Relaxed point defects in CdGa4As4S (R3m)

Each is one defect in a periodic cell, named by the atoms that it adds and removes. Nearby atoms may have rearranged, and its site needn't be the most stable one. Unless it was free, the lattice is the bulk crystal's, which may come from another functional.

Cd in place of one As atom (As27Cd8Ga28S7, charge -1), loosely relaxed in r2SCAN+rVV10:
70
Lattice="-8.0071 -6.9344 0 2.0018 -10.4015 0 0 -2.3115 16.5277" pbc="T T T"
Cd -6.008 -10.222 0.017
As -6.023 -17.331 2.509
As -2.029 -10.404 2.532
As -0.018 -6.96 2.545
As -4.004 -6.934 2.534
As -2.006 -3.469 2.511
As -4.002 -13.875 2.561
As -6.02 -10.385 2.574
Ga -6 -15.039 3.343
Ga -4.009 -11.571 3.345
Ga -0.009 -11.564 3.318
Ga -6.008 -8.077 3.335
Ga -2.012 -8.103 3.347
Ga -0.005 -4.654 3.309
Ga -3.984 -4.629 3.341
As -6.016 -15.04 5.796
As -4.013 -11.566 5.8
As -0.024 -11.57 5.774
As -6.029 -8.085 5.777
As -2.032 -8.095 5.789
As -0.01 -4.674 5.751
As -3.992 -4.629 5.794
Ga -0.008 -2.368 6.506
Ga -3.986 -16.187 6.598
Ga -6.001 -12.734 6.603
Ga -2.006 -12.734 6.62
Ga -4.027 -9.255 6.59
Ga -0.021 -9.259 6.579
Ga -1.991 -5.797 6.625
As -0.018 -2.413 8.921
As -4.041 -16.239 9.034
As -4.037 -9.258 9.037
As -0.008 -9.281 9.016
As -2.039 -12.752 9.08
As -6.011 -12.731 9.06
As -1.993 -5.81 9.082
Ga -6.043 -17.504 9.78
Ga -2.018 -10.414 9.827
Ga -4.04 -13.948 9.877
Ga -6.024 -10.415 9.868
Ga -4.006 -6.952 9.856
Ga 0.034 -6.991 9.886
Ga -1.995 -3.487 9.855
Cd -5.955 -17.339 12.255
As 0.013 -13.736 12.309
As -2.18 -10.37 12.276
As -6.03 -10.307 12.328
As -3.849 -6.878 12.302
As -4.078 -13.964 12.351
As 0.108 -6.913 12.358
Ga -0.155 -11.363 13.047
Ga -1.965 -14.965 13.062
Ga -4.124 -11.615 13.062
Ga -1.91 -8.06 13.062
Ga -5.852 -7.928 13.124
Ga -0.011 -4.553 13.066
Ga -6.036 -15.104 13.42
S -1.983 -15.015 15.378
S -3.99 -11.549 15.371
S -0.033 -11.545 15.372
S -1.946 -8.078 15.375
S -0.009 -4.564 15.381
S -5.904 -8.097 15.451
S -5.981 -14.914 15.673
Cd -5.991 -19.57 16.44
Cd -3.939 -16.201 16.513
Cd -2.007 -12.724 16.48
Cd -3.912 -9.255 16.489
Cd 0.001 -9.282 16.505
Cd -1.98 -5.771 16.454

Cd in place of one As atom (As27Cd8Ga28S7, charge -3), loosely relaxed in r2SCAN+rVV10:
70
Lattice="-8.0071 -6.9344 0 2.0018 -10.4015 0 0 -2.3115 16.5277" pbc="T T T"
As -6.014 -17.333 2.531
As -4.014 -13.861 2.526
As -4.007 -6.927 2.541
As -0.009 -6.943 2.497
As -2 -3.455 2.487
As -6.017 -10.376 2.558
As -2.036 -10.412 2.56
Ga -6.003 -15.028 3.337
Ga 0.001 -11.56 3.335
Ga -2.003 -8.088 3.329
Ga -3.984 -4.609 3.317
Ga -0.001 -4.644 3.314
Ga -4.018 -11.569 3.367
Ga -6.004 -8.08 3.371
As -6.011 -15.022 5.787
As -4.02 -11.557 5.812
As -0.006 -11.55 5.786
As -6.023 -8.076 5.814
As -2.032 -8.082 5.77
As -0.009 -4.655 5.763
As -3.978 -4.596 5.763
Ga -3.961 -16.15 6.594
Ga -6.004 -12.727 6.628
Ga -1.994 -12.705 6.623
Ga -4.011 -9.246 6.623
Ga -0.023 -9.228 6.589
Ga -1.998 -5.787 6.625
Ga -0.004 -2.358 6.592
As -4.008 -16.175 9.006
As -0.004 -9.238 9.004
As -0.014 -2.309 9.005
As -6.01 -12.712 9.068
As -2.009 -12.703 9.064
As -4.017 -9.253 9.062
As -2.012 -5.781 9.074
Ga -6.003 -17.338 9.894
Ga -3.993 -13.889 9.887
Ga -6.029 -10.395 9.887
Ga -1.98 -10.386 9.884
Ga 0.011 -6.953 9.891
Ga -4.023 -6.941 9.882
Ga -1.99 -3.464 9.878
Cd -6.004 -17.319 12.344
As -0.119 -13.878 12.322
As -3.968 -13.827 12.332
As -5.997 -10.429 12.331
As -2.001 -10.382 12.33
As -3.986 -7.055 12.329
As 0.071 -6.849 12.337
Ga -2.035 -15.147 13.015
Ga -3.974 -11.54 13.031
Ga -1.897 -8.063 13.01
Ga -0.059 -4.556 13
Ga -5.946 -15.034 13.132
Ga 0.033 -11.571 13.124
Ga -6.045 -8.122 13.163
S -2.032 -15.075 15.362
S -3.999 -11.55 15.374
S -1.947 -8.076 15.359
S -0.02 -4.568 15.353
S -5.993 -14.896 15.509
S -0.116 -11.62 15.502
S -5.918 -8.155 15.526
Cd 0.048 -9.269 16.415
Cd -1.992 -5.764 16.414
Cd -4.042 -16.204 16.45
Cd -2.088 -12.8 16.504
Cd 1.979 -12.67 16.456
Cd -6.03 -12.595 16.499
Cd -3.887 -9.274 16.488

Cd in place of one As atom (As27Cd8Ga28S7, charge +2, atomic moments summing to 0.5 μB), relaxed in r2SCAN+rVV10:
70
Lattice="-8.0071 -6.9344 0 2.0018 -10.4015 0 0 -2.3115 16.5277" pbc="T T T"
As -4 -13.946 2.474
As -6.039 -10.466 2.48
As -2.13 -10.412 2.491
As -3.888 -6.884 2.476
As -0.048 -6.89 2.493
As -2.005 -3.424 2.499
Cd -5.988 -17.341 2.614
Ga -4.086 -11.629 3.348
Ga -5.753 -8.187 3.288
Ga -6.06 -14.696 3.445
Ga -0.272 -11.593 3.398
Ga -1.986 -8.115 3.361
Ga -3.984 -4.615 3.363
Ga -0.04 -4.57 3.374
As -6.015 -8.081 5.731
As -6.021 -15.028 5.825
As -4.025 -11.57 5.782
As -0.015 -11.546 5.8
As -2.012 -8.09 5.793
As -3.998 -4.612 5.791
As -0.016 -4.625 5.799
Ga -3.98 -16.188 6.574
Ga -6.013 -12.693 6.624
Ga -2.02 -12.72 6.608
Ga -4.003 -9.258 6.577
Ga -0.022 -9.248 6.621
Ga -2.002 -5.788 6.603
Ga 0.01 -2.312 6.568
As -4.013 -16.187 9.021
As -2.002 -12.713 9.047
As -4.014 -9.244 9.028
As -2.005 -5.778 9.044
As 0.001 -2.305 9.016
As -6.011 -12.713 9.058
As -0.004 -9.246 9.056
Ga -5.999 -17.348 9.837
Ga -3.995 -13.882 9.822
Ga -6.003 -10.398 9.833
Ga -2 -10.406 9.832
Ga -4.001 -6.937 9.822
Ga 0.003 -6.94 9.836
Ga -1.984 -3.471 9.829
As -5.998 -17.342 12.298
As -3.998 -13.874 12.275
As -5.998 -10.404 12.291
As -2.006 -10.394 12.291
As -3.988 -6.93 12.276
As 0.009 -6.939 12.285
As -1.996 -3.467 12.293
Ga -5.973 -8.096 13.046
Ga 0.016 -4.638 13.05
Ga -5.984 -15.033 13.051
Ga -1.99 -15.03 13.054
Ga -3.988 -11.574 13.055
Ga 0.006 -11.561 13.058
Ga -1.982 -8.09 13.059
S -5.993 -15.033 15.353
S -1.994 -15.034 15.359
S -3.99 -11.569 15.36
S -0.029 -11.539 15.399
S -5.911 -8.068 15.374
S -1.973 -8.087 15.36
S 0.006 -4.704 15.379
Cd -7.96 -9.266 16.049
Cd -4.004 -16.15 16.421
Cd -2.019 -12.754 16.443
Cd -5.954 -12.743 16.433
Cd -3.925 -9.286 16.433
Cd 0.028 -9.21 16.44
Cd -2.038 -5.806 16.45

Cd in place of one As atom (As27Cd8Ga28S7, charge -2, atomic moments summing to 0.6 μB), relaxed in r2SCAN+rVV10:
70
Lattice="-8.0071 -6.9344 0 2.0018 -10.4015 0 0 -2.3115 16.5277" pbc="T T T"
As -6.015 -17.334 2.525
As -4.008 -13.861 2.537
As -4.004 -6.929 2.536
As -0.01 -6.946 2.525
As -1.999 -3.46 2.492
As -6.014 -10.383 2.56
As -2.032 -10.407 2.556
Ga -5.997 -15.031 3.334
Ga -0.001 -11.562 3.326
Ga -6.002 -8.081 3.35
Ga -2.007 -8.09 3.334
Ga -3.982 -4.614 3.317
Ga 0 -4.643 3.313
Ga -4.013 -11.568 3.364
As -6.012 -15.024 5.783
As -4.016 -11.557 5.811
As -0.012 -11.554 5.778
As -6.022 -8.081 5.791
As -2.033 -8.079 5.773
As -0.006 -4.656 5.757
As -3.979 -4.605 5.763
Ga -3.967 -16.162 6.569
Ga -6.002 -12.727 6.617
Ga -1.997 -12.716 6.616
Ga -4.013 -9.244 6.611
Ga -0.025 -9.233 6.572
Ga -1.993 -5.783 6.622
Ga -0.004 -2.356 6.556
As -4.006 -16.193 8.986
As -0.013 -9.248 8.991
As -0.006 -2.327 8.97
As -6.005 -12.714 9.065
As -2.017 -12.723 9.067
As -4.017 -9.252 9.055
As -2.002 -5.781 9.077
Ga -6.009 -17.365 9.821
Ga -4.007 -13.917 9.875
Ga -6.025 -10.395 9.877
Ga -1.988 -10.402 9.863
Ga 0.021 -6.965 9.875
Ga -4.013 -6.94 9.87
Ga -1.978 -3.456 9.866
Cd -5.993 -17.345 12.278
As -4.025 -13.932 12.335
As -0.037 -13.789 12.324
As -6.004 -10.371 12.332
As -2.091 -10.403 12.315
As -3.936 -6.97 12.322
As 0.051 -6.876 12.334
Ga -1.978 -15.059 13.043
Ga -4.059 -11.614 13.044
Ga -1.928 -8.082 13.036
Ga -0.026 -4.551 13.043
Ga -0.062 -11.448 13.158
Ga -5.978 -8.026 13.17
Ga -6.038 -15.053 13.251
S -2.01 -15.057 15.371
S -3.999 -11.569 15.371
S -1.947 -8.087 15.365
S -0.012 -4.578 15.372
S -0.089 -11.6 15.493
S -5.9 -8.146 15.515
S -5.992 -14.926 15.561
Cd -1.989 -5.777 16.431
Cd -6.002 -19.604 16.458
Cd -3.999 -16.215 16.476
Cd -2.071 -12.787 16.51
Cd -6.021 -12.591 16.518
Cd -3.885 -9.288 16.491
Cd 0.023 -9.271 16.471

Cd in place of one Ga atom (As28Cd8Ga27S7, charge -1), loosely relaxed in r2SCAN+rVV10:
70
Lattice="-8.0071 -6.9344 0 2.0018 -10.4015 0 0 -2.3115 16.5277" pbc="T T T"
As -6.012 -17.325 2.501
As -4.002 -13.873 2.536
As -6.013 -10.38 2.537
As -2.014 -10.404 2.504
As -4.011 -6.93 2.509
As -0.025 -6.941 2.538
As -2.008 -3.465 2.509
Ga -6.004 -15.026 3.317
Ga -4.005 -11.562 3.317
Ga 0.007 -11.556 3.302
Ga -6.003 -8.081 3.322
Ga -2.009 -8.105 3.321
Ga -3.994 -4.628 3.321
Ga 0.006 -4.629 3.313
As -6.013 -15.023 5.772
As -4.009 -11.551 5.773
As 0.003 -11.544 5.754
As -6.016 -8.077 5.774
As -2.016 -8.092 5.773
As -4.01 -4.615 5.771
As -0.009 -4.627 5.765
Ga -4 -16.178 6.588
Ga -6.001 -12.717 6.578
Ga -1.985 -12.705 6.561
Ga -4.007 -9.246 6.581
Ga 0.003 -9.244 6.582
Ga -2.006 -5.782 6.567
Ga 0.003 -2.322 6.563
As -4.017 -16.171 9.036
As -6.005 -12.723 9.029
As -1.989 -12.699 9.004
As -4.015 -9.246 9.031
As 0.002 -9.234 9.034
As -2.024 -5.776 9.008
As 0.004 -2.327 9.006
Ga -6.002 -17.37 9.839
Ga -3.965 -13.856 9.842
Ga -5.998 -10.421 9.842
Ga -1.991 -10.398 9.829
Ga -4.01 -6.936 9.834
Ga -0.017 -6.919 9.84
Ga -1.993 -3.475 9.823
As -6.018 -17.447 12.259
As -3.901 -13.803 12.26
As -5.975 -10.446 12.295
As -1.973 -10.35 12.282
As -4.064 -6.94 12.286
As -0.101 -6.87 12.26
As -2.007 -3.47 12.278
Ga -1.983 -15.029 13.049
Ga -6.031 -8.15 13.05
Ga -0.003 -4.612 13.046
Cd -5.999 -15.024 13.132
Ga -3.925 -11.551 13.054
Ga 0 -11.58 13.05
Ga -2.033 -8.044 13.051
S -1.999 -15.036 15.361
S -0.017 -11.559 15.364
S -3.996 -11.548 15.366
S -6.007 -8.093 15.361
S -2.012 -8.082 15.364
S -0.001 -4.609 15.359
S -6.015 -15.017 15.631
Cd -2.009 -12.728 16.445
Cd 1.995 -12.701 16.441
Cd -4.005 -9.244 16.45
Cd -1.993 -5.778 16.449
Cd -3.985 -16.197 16.488
Cd -6.003 -12.671 16.487
Cd -0.036 -9.263 16.489

Ga in place of one S atom (As28Cd7Ga29S6, charge +1), relaxed in r2SCAN+rVV10:
70
Lattice="-8.0071 -6.9344 0 2.0018 -10.4015 0 0 -2.3115 16.5277" pbc="T T T"
Cd -3.745 -13.987 0.028
Cd -6.2 -10.355 0.148
Cd -0.171 -6.788 0.14
As -6.028 -17.352 2.499
As -2.01 -10.401 2.484
As -4.034 -6.955 2.479
As -2.021 -3.477 2.494
As -4.047 -13.862 2.558
As -6.036 -10.397 2.662
As -0.046 -6.948 2.654
Ga -6.028 -15.073 3.333
Ga -0.01 -11.572 3.302
Ga -3.983 -11.545 3.331
Ga -6.016 -8.065 3.35
Ga -2.054 -8.126 3.345
Ga -3.995 -4.654 3.293
Ga -0.039 -4.633 3.385
As 0.006 -11.564 5.746
As -6.011 -15.05 5.779
As -3.999 -11.576 5.779
As -6.016 -8.096 5.787
As -2.029 -8.108 5.789
As -4.005 -4.637 5.757
As -0.021 -4.649 5.809
Ga -1.972 -12.728 6.542
Ga -3.988 -16.196 6.569
Ga -5.998 -12.742 6.563
Ga -4.01 -9.273 6.581
Ga -0.008 -9.267 6.566
Ga -2.005 -5.809 6.593
Ga 0 -2.341 6.557
As -3.979 -16.218 9.007
As -5.989 -12.753 9.016
As -1.961 -12.741 8.987
As -3.997 -9.289 9.03
As 0.004 -9.278 9.021
As 0.02 -2.358 8.996
As -1.988 -5.811 9.059
Ga -5.982 -17.393 9.749
Ga -3.949 -13.902 9.74
Ga -5.984 -10.45 9.816
Ga -1.983 -10.452 9.817
Ga -3.978 -6.985 9.821
Ga 0.038 -6.985 9.847
Ga -1.967 -3.493 9.823
As -5.971 -17.427 12.179
As -3.91 -13.892 12.167
As -5.978 -10.452 12.274
As -1.992 -10.46 12.284
As -3.965 -6.976 12.278
As 0.068 -7.012 12.333
As -1.95 -3.494 12.29
Ga -5.795 -15.158 12.952
Ga -1.946 -15.062 13.02
Ga -5.97 -8.141 13.017
Ga -3.99 -11.633 13.05
Ga 0.043 -11.573 13.06
Ga -1.962 -8.155 13.06
Ga 0.049 -4.686 13.056
Ga -6.132 -14.975 15.286
S -2.02 -14.938 15.334
S -6.064 -8.078 15.331
S -4.147 -11.735 15.363
S 0.033 -11.357 15.37
S -2.115 -8.13 15.372
S -0.046 -4.611 15.367
Cd -1.976 -12.601 16.43
Cd -4.119 -9.387 16.417
Cd -2.047 -5.793 16.436
Cd 1.932 -12.68 16.453

Ga in place of one S atom (As28Cd7Ga29S6, charge +3), relaxed in r2SCAN+rVV10:
70
Lattice="-8.0071 -6.9344 0 2.0018 -10.4015 0 0 -2.3115 16.5277" pbc="T T T"
Cd -0.013 -0.153 0.009
Cd -3.67 -13.8 0.139
Cd -5.958 -10.165 0.1
Cd -0.365 -6.89 0.155
As -1.993 -10.386 2.534
As -4.045 -6.932 2.532
As -2.026 -3.471 2.532
As -6.018 -17.366 2.553
As -4.025 -13.864 2.626
As -6.013 -10.427 2.608
As -0.01 -6.932 2.632
Ga -6.01 -15.078 3.341
Ga -0.007 -11.576 3.347
Ga -2.04 -8.096 3.347
Ga -3.972 -11.542 3.36
Ga -6.009 -8.102 3.372
Ga -3.987 -4.644 3.356
Ga -0.032 -4.612 3.37
As -6.015 -15.028 5.78
As -4.002 -11.551 5.796
As -0.015 -11.555 5.785
As -6.016 -8.089 5.805
As -2.023 -8.083 5.785
As -4.003 -4.62 5.792
As -0.011 -4.621 5.8
Ga -3.996 -16.18 6.561
Ga -5.998 -12.72 6.557
Ga -1.997 -12.721 6.574
Ga -4.005 -9.25 6.577
Ga -0.007 -9.249 6.554
Ga -1.996 -5.788 6.576
Ga -0.008 -2.313 6.565
As -3.984 -16.171 9.011
As -6.005 -12.719 9.017
As -1.995 -12.719 9.028
As -3.998 -9.251 9.027
As -0.018 -9.236 9.013
As -2.01 -5.782 9.033
As 0.005 -2.339 9.018
Ga -5.994 -17.345 9.656
Ga -3.994 -13.871 9.793
Ga -5.981 -10.418 9.796
Ga -1.992 -10.418 9.799
Ga -3.993 -6.952 9.801
Ga 0.012 -6.939 9.795
Ga -1.993 -3.482 9.805
As -6.003 -17.415 12.182
As -3.965 -13.88 12.283
As -5.998 -10.434 12.26
As -2.018 -10.433 12.262
As -3.98 -6.95 12.263
As -0.04 -6.947 12.291
As -1.991 -3.517 12.27
Ga -5.996 -15.05 12.745
Ga -0.023 -11.612 12.977
Ga -2.007 -8.151 13.049
Ga -5.949 -8.135 12.982
Ga -1.971 -15.067 13.052
Ga -4.005 -11.578 13.055
Ga 0.034 -4.639 13.058
Ga -5.984 -16.626 14.976
S 0.162 -11.41 15.318
S -6.155 -7.97 15.317
S -1.953 -14.889 15.353
S -3.998 -11.537 15.364
S -2.103 -8.041 15.351
S 0.038 -4.715 15.359
Cd -1.979 -12.606 16.509
Cd -4.063 -9.231 16.497
Cd -2.008 -5.744 16.501

Ga in place of one S atom (As28Cd7Ga29S6, charge -1), relaxed in r2SCAN+rVV10:
70
Lattice="-8.0071 -6.9344 0 2.0018 -10.4015 0 0 -2.3115 16.5277" pbc="T T T"
Cd -3.791 -13.891 0.007
Cd 0.045 -6.342 0.017
Cd -6.485 -10.701 0.055
As -5.982 -17.334 2.484
As -1.972 -10.406 2.472
As -3.982 -6.975 2.495
As -1.958 -3.507 2.515
As -3.927 -13.908 2.578
As -5.99 -10.404 2.576
As 0.007 -6.946 2.555
Ga -5.965 -15.037 3.311
Ga -3.956 -11.582 3.292
Ga 0.039 -11.577 3.264
Ga -5.981 -8.097 3.323
Ga -1.975 -8.124 3.327
Ga -3.94 -4.672 3.334
Ga 0.048 -4.658 3.387
As 0.02 -11.553 5.728
As -6.005 -15.029 5.775
As -3.986 -11.554 5.761
As -6.004 -8.086 5.776
As -2.008 -8.091 5.787
As -3.977 -4.64 5.783
As -0.004 -4.633 5.818
Ga -1.964 -12.716 6.537
Ga -3.985 -16.184 6.57
Ga -5.98 -12.72 6.574
Ga -3.996 -9.255 6.586
Ga 0.004 -9.259 6.574
Ga -1.992 -5.792 6.616
Ga 0.013 -2.318 6.569
As -4.012 -16.18 9.012
As -6.013 -12.723 9.027
As -1.988 -12.691 8.988
As -4.021 -9.246 9.045
As -0.014 -9.25 9.036
As 0.002 -2.322 9.012
As -2.035 -5.762 9.053
Ga -5.999 -17.362 9.809
Ga -3.967 -13.862 9.779
Ga -0.028 -6.931 9.823
Ga -2.001 -3.443 9.846
Ga -6.005 -10.422 9.851
Ga -2.011 -10.408 9.861
Ga -4.019 -6.936 9.856
As -6.018 -17.332 12.234
As -4.021 -13.876 12.197
As -0.025 -13.813 12.301
As -6.025 -10.402 12.305
As -2.054 -10.421 12.326
As -4.031 -6.914 12.306
As -0.067 -6.918 12.256
Ga -6.047 -15.005 12.993
Ga -2.014 -14.995 13.072
Ga -4.049 -11.628 13.108
Ga 0.009 -11.496 13.116
Ga -6.022 -8.087 13.091
Ga -2.035 -8.104 13.082
Ga -0.032 -4.614 13.067
Ga -5.66 -15.168 15.288
S -1.852 -14.898 15.362
S -4.227 -11.91 15.402
S 0.044 -11.183 15.412
S -2.191 -8.173 15.378
S -5.936 -8.149 15.386
S -0.085 -4.503 15.363
Cd -1.926 -12.553 16.399
Cd 1.945 -12.565 16.42
Cd -4.108 -9.571 16.436
Cd -2.012 -5.847 16.443

Ga in place of one S atom (As28Cd7Ga29S6, charge -3), relaxed in r2SCAN+rVV10:
70
Lattice="-8.0071 -6.9344 0 2.0018 -10.4015 0 0 -2.3115 16.5277" pbc="T T T"
As -6.012 -17.301 2.498
As -3.967 -13.894 2.522
As -2.032 -10.409 2.488
As -6.009 -10.342 2.498
As -0.059 -6.956 2.506
As -1.998 -3.471 2.501
As -4.013 -6.922 2.558
Ga -6.011 -14.99 3.295
Ga -4.026 -11.575 3.28
Ga 0.005 -11.552 3.263
Ga -6.012 -8.091 3.341
Ga -2.002 -8.108 3.338
Ga 0.033 -4.635 3.267
Ga -3.993 -4.614 3.361
As 0.001 -11.543 5.736
As -0.002 -4.632 5.743
As -6.013 -15.014 5.762
As -4.016 -11.553 5.753
As -6.025 -8.058 5.797
As -2.028 -8.111 5.794
As -3.995 -4.617 5.813
Ga -4.007 -16.163 6.612
Ga -6 -12.715 6.58
Ga -1.99 -12.694 6.563
Ga -4.023 -9.256 6.587
Ga 0.009 -9.246 6.578
Ga -1.986 -5.793 6.579
Ga -0.003 -2.326 6.559
As -5.999 -12.73 9.028
As -1.991 -12.695 9.006
As -4.024 -9.255 9.031
As 0.008 -9.237 9.03
As -2.003 -5.79 9.018
As 0.003 -2.319 9.005
As -4.021 -16.166 9.054
Ga -6.006 -10.432 9.842
Ga -1.989 -10.393 9.833
Ga -4.008 -6.94 9.833
Ga -1.991 -3.477 9.809
Ga -6.005 -17.366 9.881
Ga -3.962 -13.855 9.88
Ga 0.003 -6.93 9.882
As -2.002 -3.477 12.242
As -6.013 -17.312 12.309
As -4.028 -13.892 12.308
As -6.001 -10.421 12.278
As -1.992 -10.393 12.269
As 0.036 -6.959 12.308
As -4.018 -6.942 12.272
Ga -1.994 -15.026 13.062
Ga -3.969 -11.581 13.062
Ga 0.019 -11.58 13.064
Ga -6.022 -8.112 13.064
Ga -1.986 -8.075 13.063
Ga 0 -4.644 13.068
Ga -5.985 -15.048 13.406
S -1.844 -15.189 15.338
S -0.227 -11.706 15.338
S -3.938 -11.44 15.345
S -5.967 -8.176 15.346
S -2.04 -8.078 15.346
S 0.007 -4.388 15.343
Ga -6.026 -14.975 15.722
Cd -4.005 -16.188 16.39
Cd -2.219 -12.954 16.426
Cd -6.009 -12.623 16.36
Cd 1.914 -12.466 16.432
Cd 0.026 -9.365 16.363
Cd -1.764 -5.814 16.434
Cd -3.971 -9.197 16.508

Ga in place of one S atom (As28Cd7Ga29S6, charge +2, atomic moments summing to 0.5 μB), relaxed in r2SCAN+rVV10:
70
Lattice="-8.0071 -6.9344 0 2.0018 -10.4015 0 0 -2.3115 16.5277" pbc="T T T"
Cd -5.955 -10.202 0.069
Cd -3.619 -13.726 0.21
Cd -0.367 -6.833 0.202
As -6.024 -17.366 2.508
As -2.004 -10.392 2.491
As -4.049 -6.936 2.487
As -2.02 -3.477 2.513
As -6.014 -10.443 2.588
As -4.003 -13.876 2.681
As -0.03 -6.947 2.674
Ga -6.009 -15.089 3.338
Ga -0.015 -11.573 3.318
Ga -6.014 -8.104 3.334
Ga -2.065 -8.116 3.341
Ga -3.97 -11.543 3.368
Ga -3.963 -4.666 3.364
Ga -0.032 -4.62 3.368
As -6.013 -15.046 5.777
As -3.997 -11.554 5.805
As -0.011 -11.567 5.759
As -6.022 -8.098 5.775
As -2.035 -8.096 5.779
As -3.989 -4.637 5.797
As -0.011 -4.641 5.793
Ga -0.016 -9.262 6.543
Ga -0.007 -2.336 6.55
Ga -3.986 -16.193 6.559
Ga -5.995 -12.736 6.558
Ga -1.988 -12.733 6.577
Ga -4.016 -9.253 6.587
Ga -1.99 -5.806 6.596
As -3.989 -16.201 8.998
As -6.003 -12.743 9.016
As -2.004 -12.749 9.03
As -4.006 -9.272 9.032
As -0.02 -9.267 8.99
As -1.994 -5.813 9.049
As 0.001 -2.364 8.987
Ga -5.999 -17.381 9.66
Ga -4.004 -13.908 9.812
Ga -5.996 -10.438 9.802
Ga -1.994 -10.442 9.802
Ga -3.993 -6.968 9.809
Ga 0.028 -6.981 9.819
Ga -1.99 -3.502 9.807
As -6.003 -17.433 12.093
As -4.015 -13.927 12.29
As -2.017 -10.455 12.261
As -6.007 -10.447 12.266
As -3.992 -6.963 12.27
As 0.015 -7.006 12.302
As -1.984 -3.527 12.273
Ga 0.023 -11.602 12.948
Ga -5.983 -15.175 12.989
Ga -1.986 -15.06 13.034
Ga -4.01 -11.613 13.036
Ga -1.997 -8.152 13.032
Ga -6.002 -8.127 12.963
Ga 0.031 -4.69 13.045
Ga -5.989 -16.287 15.288
S 0.176 -11.318 15.277
S -6.185 -7.849 15.289
S -1.941 -14.844 15.351
S -4.009 -11.509 15.355
S -2.105 -8.032 15.35
S 0.053 -4.669 15.361
Cd -1.919 -12.516 16.448
Cd -4.143 -9.161 16.432
Cd -1.994 -5.721 16.47
Cd -0.011 -2.362 16.47

Ga in place of one S atom (As28Cd7Ga29S6, charge -2, atomic moments summing to 0.5 μB), relaxed in r2SCAN+rVV10:
70
Lattice="-8.0071 -6.9344 0 2.0018 -10.4015 0 0 -2.3115 16.5277" pbc="T T T"
As -5.996 -17.318 2.48
As -6 -10.384 2.546
As -2.001 -10.409 2.48
As -3.997 -6.95 2.514
As -1.972 -3.487 2.513
As -3.94 -13.902 2.572
As -0.024 -6.947 2.56
Ga -5.983 -15.02 3.304
Ga -3.987 -11.579 3.297
Ga 0.024 -11.56 3.263
Ga -5.997 -8.092 3.32
Ga -1.997 -8.121 3.331
Ga -3.953 -4.65 3.344
Ga 0.041 -4.643 3.346
As 0.013 -11.545 5.73
As -6.008 -15.024 5.77
As -3.996 -11.552 5.766
As -6.012 -8.079 5.778
As -2.017 -8.096 5.789
As -3.982 -4.628 5.793
As -0.006 -4.63 5.792
Ga -3.991 -16.18 6.578
Ga -5.989 -12.717 6.576
Ga -1.969 -12.705 6.551
Ga -4.006 -9.252 6.59
Ga 0.005 -9.251 6.578
Ga -1.992 -5.791 6.604
Ga 0.006 -2.32 6.565
As -4.016 -16.176 9.02
As -6.007 -12.724 9.027
As -1.99 -12.689 8.997
As -4.027 -9.248 9.042
As -0.008 -9.242 9.033
As -2.027 -5.773 9.041
As -0.002 -2.324 9.006
Ga -6.002 -17.368 9.826
Ga -3.965 -13.862 9.818
Ga -0.017 -6.928 9.844
Ga -2 -3.457 9.837
Ga -6.01 -10.424 9.852
Ga -2.004 -10.398 9.854
Ga -4.019 -6.937 9.852
As -6.024 -17.322 12.245
As -4.028 -13.87 12.234
As -0.018 -13.835 12.283
As -6.02 -10.404 12.295
As -2.029 -10.402 12.306
As -4.035 -6.918 12.295
As -0.034 -6.922 12.27
Ga -6.033 -15.011 13.118
Ga -2.015 -15.001 13.07
Ga -4.016 -11.596 13.098
Ga 0.009 -11.527 13.106
Ga -6.032 -8.09 13.085
Ga -2.02 -8.084 13.072
Ga -0.02 -4.619 13.077
Ga -5.78 -15.19 15.407
S -1.846 -15.009 15.354
S -4.131 -11.72 15.384
S -0.075 -11.378 15.393
S -5.935 -8.169 15.369
S -2.141 -8.119 15.362
S -0.023 -4.475 15.365
Cd -2.012 -12.701 16.398
Cd 1.938 -12.531 16.407
Cd -1.905 -5.822 16.44
Cd -3.848 -16.207 16.509
Cd -6.3 -12.971 16.494
Cd -4.032 -9.445 16.451
Cd 0.049 -8.867 16.506

Ga in place of one As atom (As27Cd7Ga29S7, charge -2), relaxed in r2SCAN+rVV10:
70
Lattice="-8.0071 -6.9344 0 2.0018 -10.4015 0 0 -2.3115 16.5277" pbc="T T T"
As -6.016 -17.331 2.502
As -4.012 -13.866 2.502
As -6.016 -10.389 2.514
As -2.022 -10.405 2.519
As -4.007 -6.928 2.51
As -0.01 -6.937 2.49
As -2.004 -3.46 2.487
Ga -6.003 -15.027 3.315
Ga -4.01 -11.567 3.321
Ga 0.002 -11.56 3.316
Ga -6.004 -8.087 3.319
Ga -2.001 -8.092 3.313
Ga -3.991 -4.617 3.306
Ga 0.003 -4.635 3.304
As -6.01 -15.021 5.768
As -4.015 -11.555 5.774
As -0.006 -11.55 5.768
As -6.017 -8.082 5.77
As -2.015 -8.086 5.762
As -3.999 -4.609 5.759
As -0.006 -4.633 5.757
Ga -3.983 -16.173 6.581
Ga -6.001 -12.72 6.594
Ga -1.996 -12.71 6.589
Ga -4.007 -9.247 6.587
Ga -0.005 -9.239 6.583
Ga -1.997 -5.784 6.588
Ga 0.002 -2.33 6.579
As -4.018 -16.182 9.011
As -6.008 -12.711 9.042
As -2.005 -12.708 9.038
As -4.017 -9.248 9.035
As 0.006 -9.246 9.014
As -2.007 -5.78 9.04
As -0.007 -2.294 9.009
Ga -6 -17.338 9.939
Ga -3.992 -13.886 9.859
Ga -6.024 -10.399 9.86
Ga -1.988 -10.391 9.854
Ga -4.014 -6.935 9.853
Ga 0.008 -6.948 9.861
Ga -1.982 -3.468 9.851
Ga -6.012 -17.329 12.309
As -3.999 -13.855 12.311
As -0.054 -13.862 12.301
As -5.997 -10.403 12.31
As -1.999 -10.402 12.305
As -4.003 -6.991 12.305
As 0.036 -6.901 12.312
Ga -2.007 -15.082 13.029
Ga -3.985 -11.556 13.04
Ga -1.954 -8.085 13.025
Ga -0.02 -4.597 13.016
Ga -5.975 -15.109 13.058
Ga 0.079 -11.528 13.054
Ga -6.084 -8.066 13.062
S -0.012 -4.591 15.349
S -2.019 -15.054 15.358
S -5.999 -14.959 15.415
S -4.001 -11.554 15.366
S -0.061 -11.591 15.411
S -5.958 -8.123 15.414
S -1.97 -8.085 15.355
Cd -4.034 -16.202 16.433
Cd 1.993 -12.677 16.432
Cd 0.036 -9.266 16.417
Cd -1.995 -5.774 16.42
Cd -2.036 -12.757 16.462
Cd -6.022 -12.663 16.456
Cd -3.952 -9.254 16.453
